Relaxed crystal structures

RaLu2Se4 (Pnma), relaxed in r2SCAN:
{"group": "Pnma", "cell": {"a": 12.869, "b": 4.152, "c": 15.058}, "sites": [["Ra", "4c", 0.76, 0.25, 0.6657], ["Lu", "4c", 0.4211, 0.25, 0.0995], ["Lu", "4c", 0.438, 0.25, 0.6081], ["Se", "4c", 0.2053, 0.25, 0.1525], ["Se", "4c", 0.1203, 0.25, 0.4769], ["Se", "4c", 0.5254, 0.25, 0.7833], ["Se", "4c", 0.4178, 0.25, 0.4249]]}

RaTm2Se4 (Pnma), relaxed in r2SCAN:
{"group": "Pnma", "cell": {"a": 12.885, "b": 4.165, "c": 15.093}, "sites": [["Ra", "4c", 0.7595, 0.25, 0.6649], ["Tm", "4c", 0.4213, 0.25, 0.0999], ["Tm", "4c", 0.4371, 0.25, 0.6081], ["Se", "4c", 0.2057, 0.25, 0.1537], ["Se", "4c", 0.1207, 0.25, 0.477], ["Se", "4c", 0.5245, 0.25, 0.7832], ["Se", "4c", 0.4181, 0.25, 0.4246]]}

BaSc2S4 (Pnma), relaxed in r2SCAN:
{"group": "Pnma", "cell": {"a": 11.962, "b": 3.841, "c": 13.919}, "sites": [["Ba", "4c", 0.7596, 0.25, 0.665], ["Sc", "4c", 0.4224, 0.25, 0.0998], ["Sc", "4c", 0.4373, 0.25, 0.6072], ["S", "4c", 0.205, 0.25, 0.1497], ["S", "4c", 0.1176, 0.25, 0.478], ["S", "4c", 0.525, 0.25, 0.7837], ["S", "4c", 0.4208, 0.25, 0.4254]]}

RaY2Se4 (Pnma), relaxed in r2SCAN:
{"group": "Pnma", "cell": {"a": 12.981, "b": 4.224, "c": 15.275}, "sites": [["Ra", "4c", 0.7592, 0.25, 0.6642], ["Y", "4c", 0.4209, 0.25, 0.1002], ["Y", "4c", 0.4361, 0.25, 0.6083], ["Se", "4c", 0.206, 0.25, 0.1576], ["Se", "4c", 0.1225, 0.25, 0.4764], ["Se", "4c", 0.5241, 0.25, 0.7832], ["Se", "4c", 0.4174, 0.25, 0.424]]}

BaLu2Se4 (Cmcm), relaxed in r2SCAN:
{"group": "Cmcm", "cell": {"a": 4.142, "b": 13.489, "c": 14.056}, "sites": [["Ba", "4c", 0, 0.3892, 0.25], ["Lu", "8f", 0, 0.1349, 0.0666], ["Se", "4c", 0, 0.0683, 0.25], ["Se", "8f", 0, 0.2328, 0.6097], ["Se", "4b", 0, 0.5, 0]]}
